Relaxed structures from a DFT study of these cases:
- bis(cyclopentadienyl)ruthenium adsorbed on a full inhibitor layer of acetylacetone (enol) (bound by Hacac + NH2* → C5H7O2* + NH3; 3.4 per nm²) on amorphous Si3N4 with 4.3 NH2 and 4.3 NH per nm²
- the reaction N-H* + RuCp2 → N-Ru(C5H5)* + CpH (RuCp2 = bis(cyclopentadienyl)ruthenium) at a full inhibitor layer of acetylacetone (enol) (bound by Hacac + NH2* → C5H7O2* + NH3; 3.4 per nm²) on amorphous Si3N4 with 4.3 NH2 and 4.3 NH per nm²
- the reaction [C5H7O2]* + RuCp2 → C5H5* + [C5H7O2]Ru(C5H5) (RuCp2 = bis(cyclopentadienyl)ruthenium) at a full inhibitor layer of acetylacetone (enol) (bound by Hacac + NH2* → C5H7O2* + NH3; 3.4 per nm²) on amorphous Si3N4 with 4.3 NH2 and 4.3 NH per nm²
- bis(cyclopentadienyl)ruthenium adsorbed on a full inhibitor layer of acetylacetone (enol) (bound by Hacac + NH2* → C5H7O2* + NH3; 3.4 per nm²), less one molecule per cell, on amorphous Si3N4 with 4.3 NH2 and 4.3 NH per nm²
- the reaction N-H* + RuCp2 → N-Ru(C5H5)* + CpH (RuCp2 = bis(cyclopentadienyl)ruthenium) at a full inhibitor layer of acetylacetone (enol) (bound by Hacac + NH2* → C5H7O2* + NH3; 3.4 per nm²), less one molecule per cell, on amorphous Si3N4 with 4.3 NH2 and 4.3 NH per nm²
- the reaction [C5H7O2]* + RuCp2 → C5H5* + [C5H7O2]Ru(C5H5) (RuCp2 = bis(cyclopentadienyl)ruthenium) at a full inhibitor layer of acetylacetone (enol) (bound by Hacac + NH2* → C5H7O2* + NH3; 3.4 per nm²), less one molecule per cell, on amorphous Si3N4 with 4.3 NH2 and 4.3 NH per nm²

They can include metastable forms and reference structures, such as a clean host or a free molecule. Learned potentials proposed many of the starting structures, and made any amorphous part.

A slab (C30H58N42O8RuSi31), relaxed in r2SCAN+rVV10 with the first 39 atoms held:
170
Lattice="10.7284 0 0 0.5929 10.8538 0 0 0 30" pbc="T T F"
H 2.188 4.547 6
H 5.754 2.33 6.18
H 10.494 4.261 6.169
H 3.997 7.335 6.398
H 6.981 8.052 6.418
H 3.483 2.948 6.589
H 6.258 10.457 6.727
H 5.228 4.859 6.786
Si 1.007 4.577 6.898
H 1.956 8.568 7.009
H 10.335 1.802 7.178
N 3.734 6.919 7.282
Si 5.192 1.868 7.478
N 3.711 2.662 7.536
N 8.811 6.255 7.483
H 2.967 10.382 7.474
N 5.474 0.144 7.553
H 8.732 0.884 7.606
H 11.187 8.916 7.608
N 0.959 6.191 7.706
Si 7.428 7.49 7.714
N 8.138 0.096 7.828
Si 4.791 5.75 7.882
Si 2.231 7.385 7.867
N 10.335 8.554 8.019
N 1.193 3.546 8.275
Si 10.277 6.88 8.401
N 3.258 10.443 8.433
Si 10.619 2.415 8.501
N 6.178 6.616 8.522
Si 6.697 0.455 8.707
N 6.376 2.136 8.839
Si 2.889 3.427 8.774
Si 9.291 9.658 8.783
Si 8.696 4.95 8.914
N 7.897 8.588 8.904
N 9.094 3.269 8.985
N 3.942 4.813 9.137
N 2.371 7.853 9.543
N 0.545 1.133 9.549
Si 2.266 0.798 9.613
Si 3.489 9.265 9.637
Si 7.495 3.026 9.839
N 9.794 5.967 9.786
N 7.275 4.739 9.897
N 3.067 2.274 10.005
N 4.987 8.64 10.02
Si 6.646 8.92 10.043
Si 6.426 6.2 10.215
N 7.115 10.531 10.347
N 9.66 10.514 10.311
Si 3.931 5.099 10.823
N 3.432 10.571 10.806
Si 10.542 0.256 10.889
Si 1.965 7.076 11.108
N 7.05 7.585 11.091
N 5.014 6.292 11.244
N 2.313 5.343 11.318
Si 10.025 5.756 11.449
N 7.775 2.436 11.45
Si 8.444 10.346 11.511
Si 3.666 2.451 11.619
N 4.655 3.793 11.598
Si 4.706 7.955 11.635
N 0.98 9.684 11.63
N 11.107 7.057 11.74
N 10.514 4.111 11.78
N 3.039 7.99 12.144
N 4.756 1.271 12.195
N 10.502 1.362 12.243
Si 9.432 2.765 12.281
Si 1.418 4.228 12.333
Si 4.397 10.703 12.261
Si 10.654 8.57 12.432
N 8.97 8.862 12.365
Si 6.454 1.72 12.53
H 5.098 4.063 12.466
N 8.727 6.032 12.534
Si 7.932 7.517 12.52
N 2.224 2.707 12.598
N 5.292 9.279 12.604
N 7.43 0.392 12.913
Si 2.158 9.353 12.87
Si 1.272 1.369 13.203
H 8.533 5.289 13.202
N 2.954 10.836 13.311
H 5.326 9.088 13.609
O 6.251 2.865 13.726
H 3.701 5.961 13.681
H 7.752 10.654 13.69
N 9.054 3.231 13.873
O 1.191 4.869 13.882
O 6.998 7.588 13.915
N 0.878 8.778 13.884
H 3.775 4.25 14.167
H 9.777 3.711 14.404
H 8.623 2.542 14.473
H 6.278 5.207 14.504
C 3.49 5.257 14.488
H 1.006 8.079 14.604
O 0.711 1.603 14.748
H 9.471 0.04 14.819
C 2.045 5.249 14.825
O 5.539 0.258 14.927
C 6.312 3.138 15.026
H 9.328 8.535 14.955
H 9.299 6.776 15.056
O 4.422 8.126 15.084
C 7.391 7.714 15.19
H 3.334 1.738 15.262
C 6.623 4.567 15.316
H 7.707 4.693 15.407
H 4.082 5.536 15.352
C 8.85 7.689 15.453
C 9.193 0.177 15.865
C 1.356 1.292 15.895
C 5.699 0.884 15.979
H 9.011 1.243 16.013
C 6.107 2.264 16.048
C 2.656 1.981 16.085
H 2.494 3.063 16.072
O 10.102 4.864 16.102
C 1.628 5.595 16.074
C 5.056 7.961 16.126
H 8.879 10.473 16.091
C 6.495 7.841 16.206
H 6.174 4.884 16.254
H 9.065 7.768 16.516
C 0.309 5.454 16.647
H 2.398 5.974 16.732
C 0.836 0.438 16.805
C 10.889 10.575 16.78
H 3.122 1.706 17.029
H 6.204 2.69 17.038
H 6.927 7.855 17.199
H 5.126 10.44 17.194
C 5.422 0.206 17.299
H 3.295 8.21 17.335
C 4.318 7.852 17.445
H 6.856 10.403 17.539
H 9.479 3.044 17.585
O 10.703 9.643 17.563
H 1.451 0.219 17.67
H 4.299 6.801 17.755
H 10.855 7.173 17.906
C 10.866 6.082 18.009
H 5.303 0.915 18.118
H 4.828 8.397 18.241
C 8.688 2.923 18.31
H 7.786 4.97 18.362
H 9.944 5.741 18.473
C 7.79 3.954 18.727
H 0.984 5.841 18.657
H 8.843 0.772 18.924
C 8.348 1.728 19.015
C 6.891 3.397 19.691
C 7.24 2.021 19.871
H 6.095 3.921 20.198
H 1.066 3.763 20.259
Ru 8.928 3.263 20.449
H 6.753 1.324 20.536
C 0.259 3.733 20.975
H 10.219 5.838 20.97
C 10.149 4.829 21.347
H 0.266 1.597 21.651
C 10.564 2.585 21.713
C 9.209 4.358 22.313
C 9.466 2.971 22.54
H 8.443 4.949 22.792
H 8.925 2.328 23.216

A slab (C30H58N42O8RuSi31), relaxed in r2SCAN+rVV10 with the first 39 atoms held:
170
Lattice="10.7284 0 0 0.5929 10.8538 0 0 0 30" pbc="T T F"
H 2.188 4.547 6
H 5.754 2.33 6.18
H 10.494 4.261 6.169
H 3.997 7.335 6.398
H 6.981 8.052 6.418
H 3.483 2.948 6.589
H 6.258 10.457 6.727
H 5.228 4.859 6.786
Si 1.007 4.577 6.898
H 1.956 8.568 7.009
H 10.335 1.802 7.178
N 3.734 6.919 7.282
Si 5.192 1.868 7.478
N 3.711 2.662 7.536
N 8.811 6.255 7.483
H 2.967 10.382 7.474
N 5.474 0.144 7.553
H 8.732 0.884 7.606
H 11.187 8.916 7.608
N 0.959 6.191 7.706
Si 7.428 7.49 7.714
N 8.138 0.096 7.828
Si 4.791 5.75 7.882
Si 2.231 7.385 7.867
N 10.335 8.554 8.019
N 1.193 3.546 8.275
Si 10.277 6.88 8.401
N 3.258 10.443 8.433
Si 10.619 2.415 8.501
N 6.178 6.616 8.522
Si 6.697 0.455 8.707
N 6.376 2.136 8.839
Si 2.889 3.427 8.774
Si 9.291 9.658 8.783
Si 8.696 4.95 8.914
N 7.897 8.588 8.904
N 9.094 3.269 8.985
N 3.942 4.813 9.137
N 2.371 7.853 9.543
Si 2.265 0.799 9.611
N 0.544 1.133 9.551
Si 3.489 9.264 9.635
Si 7.496 3.025 9.838
N 9.793 5.967 9.787
N 7.276 4.738 9.898
N 3.07 2.273 10.004
N 4.988 8.638 10.014
Si 6.647 8.92 10.043
Si 6.427 6.2 10.215
N 7.116 10.532 10.348
N 9.66 10.512 10.316
Si 3.929 5.102 10.824
N 3.433 10.572 10.8
Si 10.546 0.251 10.893
Si 1.964 7.079 11.11
N 7.055 7.584 11.087
N 5.015 6.294 11.244
N 2.312 5.346 11.325
N 7.777 2.434 11.449
Si 10.023 5.756 11.452
Si 8.441 10.346 11.516
Si 3.667 2.456 11.617
N 4.657 3.797 11.598
Si 4.706 7.957 11.631
N 0.981 9.678 11.632
N 11.104 7.057 11.742
N 10.51 4.11 11.784
N 3.042 7.992 12.141
N 4.756 1.274 12.2
N 10.511 1.357 12.249
Si 4.397 10.705 12.248
Si 9.437 2.758 12.284
Si 1.415 4.232 12.343
Si 10.653 8.569 12.438
N 8.968 8.864 12.377
Si 6.457 1.728 12.525
H 5.086 4.067 12.473
N 8.725 6.036 12.54
Si 7.926 7.52 12.524
N 2.228 2.714 12.591
N 5.303 9.288 12.586
N 7.421 0.394 12.919
Si 2.161 9.349 12.874
Si 1.287 1.373 13.2
H 8.529 5.294 13.206
N 2.961 10.835 13.301
H 5.321 9.087 13.588
O 6.218 2.853 13.732
H 7.744 10.661 13.7
H 3.639 5.999 13.779
N 9.049 3.186 13.879
O 1.165 4.858 13.893
O 6.964 7.592 13.899
N 0.88 8.778 13.885
H 3.752 4.275 14.21
H 9.741 3.7 14.423
H 6.218 5.234 14.4
H 8.643 2.474 14.469
C 3.437 5.263 14.561
H 0.994 8.108 14.635
O 0.802 1.626 14.768
H 10.099 10.776 14.81
C 1.987 5.211 14.876
C 6.364 3.191 15.006
O 4.349 8.156 14.963
H 9.26 8.501 15.024
O 5.69 0.267 15.124
H 9.204 6.744 15.112
H 3.475 1.752 15.158
C 6.616 4.641 15.222
C 7.305 7.709 15.189
H 7.696 4.807 15.28
H 4.014 5.528 15.441
C 8.753 7.659 15.502
C 1.527 1.233 15.844
C 9.389 0.09 15.884
H 9.321 1.166 16.032
C 2.828 1.927 16.022
O 10.001 4.788 16.038
C 4.942 8.057 16.037
C 6.004 0.939 16.108
C 6.305 2.349 16.073
H 2.658 3.004 16.106
C 1.532 5.5 16.127
H 6.186 4.981 16.162
C 6.371 7.861 16.168
H 9.075 10.45 16.228
C 10.915 5.349 16.645
H 8.943 7.722 16.57
C 11.166 10.372 16.616
C 1.084 0.278 16.688
H 2.278 5.862 16.824
H 3.339 1.577 16.917
H 6.472 2.825 17.032
H 3.11 8.317 17.127
H 6.765 7.862 17.178
O 11.082 9.289 17.194
C 4.166 8.151 17.332
H 6.626 10.098 17.417
C 6.053 0.328 17.489
H 8.846 2.503 17.545
H 2.346 10.834 17.487
H 4.295 7.236 17.92
H 4.553 8.969 17.946
H 6.94 0.66 18.036
C 10.681 5.933 18.016
H 10.839 7.016 17.981
H 5.185 0.667 18.064
H 9.672 5.705 18.354
H 0.612 2.399 18.532
C 9.13 2.715 18.563
H 0.671 5.526 18.732
H 9.054 9.762 18.661
C 10.458 2.682 19.085
H 7.185 3.273 19.528
C 8.254 3.143 19.606
H 0.785 9.813 19.667
C 9.303 10.088 19.659
Ru 9.224 1.285 20.216
C 10.624 10.109 20.2
C 10.403 3.097 20.452
H 7.332 10.643 20.573
C 8.402 10.546 20.669
C 9.041 3.38 20.775
H 0.514 3.181 21.125
C 10.541 10.578 21.546
H 8.671 3.718 21.731
C 9.168 10.848 21.838
H 0.641 10.707 22.225
H 8.186 0.361 22.776

A slab (C30H58N42O8RuSi31), relaxed in r2SCAN+rVV10 with the first 39 atoms held:
170
Lattice="10.7284 0 0 0.5929 10.8538 0 0 0 30" pbc="T T F"
H 2.188 4.547 6
H 5.754 2.33 6.18
H 10.494 4.261 6.169
H 3.997 7.335 6.398
H 6.981 8.052 6.418
H 3.483 2.948 6.589
H 6.258 10.457 6.727
H 5.228 4.859 6.786
Si 1.007 4.577 6.898
H 1.956 8.568 7.009
H 10.335 1.802 7.178
N 3.734 6.919 7.282
Si 5.192 1.868 7.478
N 3.711 2.662 7.536
N 8.811 6.255 7.483
H 2.967 10.382 7.474
N 5.474 0.144 7.553
H 8.732 0.884 7.606
H 11.187 8.916 7.608
N 0.959 6.191 7.706
Si 7.428 7.49 7.714
N 8.138 0.096 7.828
Si 4.791 5.75 7.882
Si 2.231 7.385 7.867
N 10.335 8.554 8.019
N 1.193 3.546 8.275
Si 10.277 6.88 8.401
N 3.258 10.443 8.433
Si 10.619 2.415 8.501
N 6.178 6.616 8.522
Si 6.697 0.455 8.707
N 6.376 2.136 8.839
Si 2.889 3.427 8.774
Si 9.291 9.658 8.783
Si 8.696 4.95 8.914
N 7.897 8.588 8.904
N 9.094 3.269 8.985
N 3.942 4.813 9.137
N 2.371 7.853 9.543
Si 2.266 0.799 9.611
N 0.545 1.133 9.551
Si 3.489 9.264 9.635
Si 7.496 3.025 9.838
N 9.794 5.967 9.787
N 7.275 4.738 9.897
N 3.071 2.273 10.004
N 4.988 8.638 10.014
Si 6.647 8.92 10.043
Si 6.427 6.2 10.215
N 7.116 10.532 10.348
N 9.66 10.513 10.315
Si 3.929 5.101 10.824
N 3.435 10.571 10.8
Si 10.546 0.251 10.892
Si 1.964 7.078 11.111
N 7.052 7.585 11.089
N 5.015 6.293 11.243
N 2.312 5.345 11.325
N 7.778 2.434 11.449
Si 10.023 5.755 11.451
Si 8.442 10.346 11.515
Si 3.667 2.455 11.618
N 4.657 3.797 11.598
Si 4.707 7.956 11.631
N 0.982 9.677 11.63
N 11.105 7.056 11.742
N 10.509 4.109 11.783
N 3.042 7.992 12.142
N 4.757 1.274 12.2
N 10.51 1.357 12.248
Si 4.398 10.704 12.25
Si 9.437 2.758 12.284
Si 1.414 4.231 12.342
Si 10.654 8.569 12.437
N 8.969 8.864 12.373
Si 6.458 1.727 12.526
H 5.087 4.068 12.472
N 8.725 6.035 12.538
Si 7.928 7.52 12.523
N 2.227 2.713 12.592
N 5.302 9.287 12.589
N 7.423 0.394 12.919
Si 2.161 9.35 12.872
Si 1.285 1.373 13.2
H 8.526 5.293 13.203
N 2.96 10.835 13.299
H 5.325 9.088 13.592
O 6.222 2.856 13.73
H 7.746 10.661 13.7
H 3.631 6.01 13.775
N 9.05 3.184 13.88
O 1.163 4.856 13.893
O 6.974 7.596 13.903
N 0.88 8.779 13.884
H 3.752 4.286 14.205
H 9.745 3.695 14.425
H 6.201 5.238 14.409
H 8.646 2.47 14.47
C 3.434 5.272 14.557
H 0.995 8.107 14.632
O 0.798 1.621 14.768
H 10.103 10.816 14.833
C 1.985 5.213 14.876
C 6.357 3.193 15.006
O 4.371 8.169 14.992
H 9.282 8.501 15.02
O 5.692 0.267 15.113
H 3.473 1.755 15.142
H 9.226 6.742 15.088
C 6.613 4.642 15.223
C 7.328 7.707 15.191
H 7.694 4.806 15.26
H 4.012 5.539 15.436
C 8.779 7.653 15.492
C 1.531 1.224 15.839
C 9.388 0.094 15.911
C 2.83 1.923 16.011
C 5.992 0.939 16.101
H 9.308 1.166 16.094
C 6.289 2.35 16.071
H 2.653 2.999 16.097
O 10.005 4.773 16.051
C 1.531 5.499 16.127
C 4.972 8.046 16.059
H 6.199 4.98 16.171
C 6.402 7.855 16.178
H 9.078 10.436 16.239
H 8.976 7.704 16.559
C 11.17 10.371 16.632
C 1.096 0.267 16.683
C 10.918 5.34 16.652
H 2.277 5.865 16.821
H 3.348 1.574 16.901
H 6.443 2.826 17.033
H 6.805 7.846 17.185
H 3.151 8.296 17.172
O 11.084 9.294 17.222
C 4.204 8.092 17.362
H 6.642 10.096 17.407
C 6.024 0.326 17.481
H 2.365 10.819 17.475
H 8.765 2.577 17.594
H 4.31 7.141 17.893
H 5.121 0.623 18.025
C 10.691 5.92 18.025
H 10.851 7.003 17.993
H 4.617 8.86 18.022
H 6.877 0.693 18.058
H 9.684 5.693 18.368
H 0.567 2.316 18.452
C 9.111 2.757 18.599
H 9.029 9.793 18.644
H 0.684 5.51 18.737
C 10.459 2.64 19.052
C 8.315 3.218 19.691
H 7.254 3.417 19.668
H 0.72 9.778 19.745
C 9.248 10.111 19.651
Ru 9.203 1.296 20.228
C 10.546 10.098 20.243
C 10.498 3.033 20.425
H 7.257 10.713 20.491
C 8.321 10.593 20.627
C 9.172 3.391 20.821
H 0.646 3.057 21.055
C 10.424 10.569 21.585
C 8.455 0.021 21.824
H 8.873 3.736 21.799
H 11.228 10.676 22.297
H 8.039 0.396 22.746

A slab (C20H48N42O8Si31), relaxed in r2SCAN+rVV10 with the first 39 atoms held:
149
Lattice="10.7284 0 0 0.5929 10.8538 0 0 0 27.5" pbc="T T F"
H 2.188 4.547 6
H 5.754 2.33 6.18
H 10.494 4.261 6.169
H 3.997 7.335 6.398
H 6.981 8.052 6.417
H 3.483 2.948 6.589
H 6.258 10.457 6.727
H 5.228 4.859 6.786
Si 1.007 4.577 6.898
H 1.956 8.568 7.009
H 10.335 1.802 7.178
N 3.734 6.919 7.282
Si 5.192 1.868 7.478
N 3.711 2.662 7.536
N 8.811 6.255 7.483
H 2.967 10.382 7.474
N 5.474 0.144 7.553
H 8.732 0.884 7.605
H 11.187 8.916 7.608
N 0.959 6.191 7.706
Si 7.428 7.49 7.714
N 8.138 0.096 7.828
Si 4.791 5.75 7.882
Si 2.231 7.385 7.867
N 10.335 8.554 8.019
N 1.193 3.546 8.275
Si 10.277 6.88 8.401
N 3.258 10.443 8.433
Si 10.619 2.415 8.501
N 6.178 6.616 8.522
Si 6.697 0.455 8.707
N 6.376 2.136 8.839
Si 2.889 3.427 8.774
Si 9.291 9.658 8.783
Si 8.696 4.95 8.914
N 7.897 8.588 8.904
N 9.094 3.269 8.985
N 3.942 4.813 9.137
N 2.371 7.853 9.543
Si 2.265 0.799 9.611
N 0.544 1.133 9.55
Si 3.489 9.264 9.635
Si 7.496 3.026 9.838
N 9.793 5.967 9.787
N 7.275 4.739 9.896
N 3.071 2.273 10.003
N 4.988 8.639 10.015
Si 6.646 8.92 10.043
Si 6.427 6.2 10.215
N 7.115 10.532 10.348
N 9.662 10.513 10.315
Si 3.931 5.1 10.824
N 3.431 10.571 10.801
Si 10.547 0.252 10.893
Si 1.964 7.078 11.111
N 7.054 7.585 11.088
N 5.016 6.292 11.245
N 2.313 5.344 11.323
N 7.776 2.434 11.448
Si 10.023 5.755 11.451
Si 8.443 10.346 11.514
Si 3.667 2.453 11.618
N 4.659 3.794 11.597
Si 4.706 7.956 11.631
N 0.983 9.677 11.63
N 11.105 7.056 11.745
N 10.51 4.109 11.781
N 3.042 7.991 12.143
N 4.758 1.271 12.196
N 10.511 1.357 12.25
Si 9.437 2.758 12.284
Si 1.415 4.229 12.339
Si 4.399 10.702 12.251
Si 10.654 8.57 12.437
N 8.97 8.864 12.373
Si 6.456 1.725 12.525
H 5.087 4.064 12.472
N 8.724 6.033 12.537
Si 7.929 7.52 12.522
N 2.229 2.712 12.592
N 5.302 9.284 12.591
N 7.425 0.393 12.918
Si 2.16 9.351 12.874
Si 1.286 1.372 13.204
H 8.533 5.295 13.209
N 2.962 10.834 13.301
H 5.319 9.082 13.593
O 6.213 2.848 13.735
H 7.752 10.659 13.7
H 3.634 6.024 13.77
N 9.051 3.19 13.879
O 1.165 4.854 13.891
O 6.979 7.594 13.904
N 0.878 8.784 13.887
H 3.758 4.297 14.19
H 9.749 3.698 14.42
H 6.229 5.221 14.404
H 8.65 2.477 14.473
C 3.438 5.281 14.547
H 0.993 8.112 14.635
O 0.794 1.619 14.769
H 9.516 0.089 14.87
C 1.99 5.219 14.867
C 6.37 3.178 15.01
O 4.38 8.169 14.996
H 9.284 8.513 15.012
O 5.68 0.263 15.104
H 3.471 1.698 15.144
H 9.243 6.753 15.092
C 6.614 4.629 15.234
C 7.336 7.705 15.19
H 7.691 4.8 15.313
H 4.016 5.543 15.428
C 8.789 7.664 15.49
C 9.345 0.158 15.946
C 1.513 1.232 15.853
C 2.831 1.904 16.007
C 6.017 0.918 16.092
C 6.323 2.327 16.071
H 2.679 2.985 16.067
O 10.015 4.766 16.059
C 1.538 5.512 16.118
C 4.981 8.04 16.062
H 9.221 1.218 16.184
H 6.161 4.966 16.165
C 6.411 7.843 16.18
H 9.041 10.456 16.213
C 10.931 5.34 16.649
H 8.985 7.729 16.557
C 1.053 0.313 16.726
C 11.108 10.444 16.706
H 2.284 5.885 16.808
H 3.34 1.567 16.908
H 6.508 2.794 17.031
H 6.815 7.836 17.185
H 3.171 8.338 17.18
C 4.216 8.09 17.365
O 10.984 9.412 17.363
H 6.789 10.054 17.354
H 1.72 0.027 17.531
C 6.068 0.274 17.459
H 4.282 7.121 17.872
H 5.12 0.461 17.974
C 10.712 5.911 18.029
H 10.877 6.993 18.013
H 4.657 8.822 18.045
H 6.864 0.693 18.076
H 9.7 5.692 18.366
H 0.704 5.489 18.735

A slab (C25H53N43O6RuSi31), relaxed in r2SCAN+rVV10 with the first 39 atoms held:
159
Lattice="10.7284 0 0 0.5929 10.8538 0 0 0 27.5" pbc="T T F"
H 2.188 4.547 6
H 5.754 2.33 6.18
H 10.494 4.261 6.169
H 3.997 7.335 6.398
H 6.981 8.052 6.417
H 3.483 2.948 6.589
H 6.258 10.457 6.727
H 5.228 4.859 6.786
Si 1.007 4.577 6.898
H 1.956 8.568 7.009
H 10.335 1.802 7.178
N 3.734 6.919 7.282
Si 5.192 1.868 7.478
N 3.711 2.662 7.536
N 8.811 6.255 7.483
H 2.967 10.382 7.474
N 5.474 0.144 7.553
H 8.732 0.884 7.605
H 11.187 8.916 7.608
N 0.959 6.191 7.706
Si 7.428 7.49 7.714
N 8.138 0.096 7.828
Si 4.791 5.75 7.882
Si 2.231 7.385 7.867
N 10.335 8.554 8.019
N 1.193 3.546 8.275
Si 10.277 6.88 8.401
N 3.258 10.443 8.433
Si 10.619 2.415 8.501
N 6.178 6.616 8.522
Si 6.697 0.455 8.707
N 6.376 2.136 8.839
Si 2.889 3.427 8.774
Si 9.291 9.658 8.783
Si 8.696 4.95 8.914
N 7.897 8.588 8.904
N 9.094 3.269 8.985
N 3.942 4.813 9.137
N 2.371 7.853 9.543
N 0.547 1.136 9.547
Si 2.265 0.795 9.614
Si 3.491 9.26 9.631
Si 7.499 3.025 9.841
N 9.782 5.975 9.792
N 7.274 4.739 9.893
N 3.065 2.27 10.008
N 4.986 8.626 10.006
Si 6.643 8.923 10.039
Si 6.426 6.197 10.218
N 7.106 10.534 10.338
N 9.65 10.537 10.3
Si 3.935 5.09 10.828
N 3.431 10.56 10.804
Si 10.533 0.266 10.879
Si 1.97 7.074 11.104
N 7.038 7.59 11.103
N 2.314 5.344 11.311
N 5.016 6.284 11.25
N 7.795 2.449 11.451
Si 10.018 5.765 11.451
Si 8.435 10.36 11.502
Si 3.659 2.448 11.63
N 4.64 3.787 11.604
Si 4.722 7.948 11.627
N 0.978 9.685 11.598
N 0.385 7.056 11.741
N 10.505 4.124 11.8
N 3.048 7.995 12.139
N 4.738 1.267 12.24
N 10.496 1.363 12.242
Si 9.428 2.769 12.287
Si 1.421 4.238 12.332
N 8.981 8.876 12.32
Si 4.382 10.707 12.259
Si 10.651 8.578 12.409
Si 6.462 1.758 12.548
H 5.144 3.977 12.469
N 8.705 6.031 12.538
Si 7.952 7.537 12.519
N 2.212 2.714 12.604
N 5.265 9.282 12.597
Si 2.147 9.362 12.837
N 7.394 0.379 12.899
Si 1.262 1.375 13.197
N 2.937 10.838 13.306
H 8.902 5.62 13.447
H 5.791 9.285 13.465
H 7.776 10.653 13.707
N 6.208 2.889 13.805
H 3.666 6.114 13.803
N 9.06 3.114 13.928
O 1.209 4.914 13.855
N 0.874 8.79 13.859
O 7.157 7.815 13.953
H 7.071 3.264 14.194
H 6.307 5.332 14.196
H 9.648 3.808 14.382
H 3.788 4.454 14.389
H 9.007 2.293 14.517
H 5.563 2.599 14.528
C 3.417 5.452 14.639
H 0.985 8.077 14.57
O 0.712 1.597 14.751
C 1.943 5.435 14.823
H 10.259 10.653 14.896
C 6.632 7.251 15.037
C 6.682 5.776 15.121
H 7.721 5.456 15.248
O 6.376 10.225 15.174
H 3.377 1.668 15.252
O 9.807 5.629 15.345
H 3.918 5.816 15.533
C 1.372 1.356 15.9
H 2.584 3.103 15.924
C 1.345 5.947 15.938
C 9.872 10.82 15.9
H 8.893 0.985 15.95
C 2.698 2.022 16.035
H 6.113 5.399 15.968
C 6.087 8.021 16.023
C 5.998 9.463 16.073
H 9.058 10.128 16.11
C 10.644 6.038 16.157
H 6.856 1.771 16.293
H 1.996 6.35 16.705
C 0.859 0.583 16.884
H 5.696 7.479 16.874
C 10.95 10.653 16.93
H 3.136 1.803 17.005
C 6.947 2.559 17.027
H 9.151 3.012 17.059
H 4.282 10.166 17.093
C 5.35 10.046 17.304
C 8.157 3.206 17.437
C 10.2 6.705 17.426
H 10.473 7.766 17.418
H 5.181 0.174 17.516
H 9.121 6.62 17.529
H 4.829 2.859 17.702
H 1.471 0.467 17.771
C 5.87 3.13 17.776
O 10.804 9.857 17.857
H 5.447 9.401 18.176
H 10.701 6.266 18.293
C 7.825 4.166 18.444
C 6.412 4.12 18.654
H 8.096 10.131 18.837
H 8.52 4.803 18.966
Ru 7.274 2.179 19.143
H 5.854 4.713 19.363
C 7.503 0.056 19.585
H 9.666 0.581 19.689
C 8.661 0.754 20.04
H 5.348 0.243 20.18
C 6.372 0.567 20.293
C 8.248 1.698 21.028
C 6.832 1.582 21.187
H 8.891 2.381 21.562
H 6.219 2.159 21.863
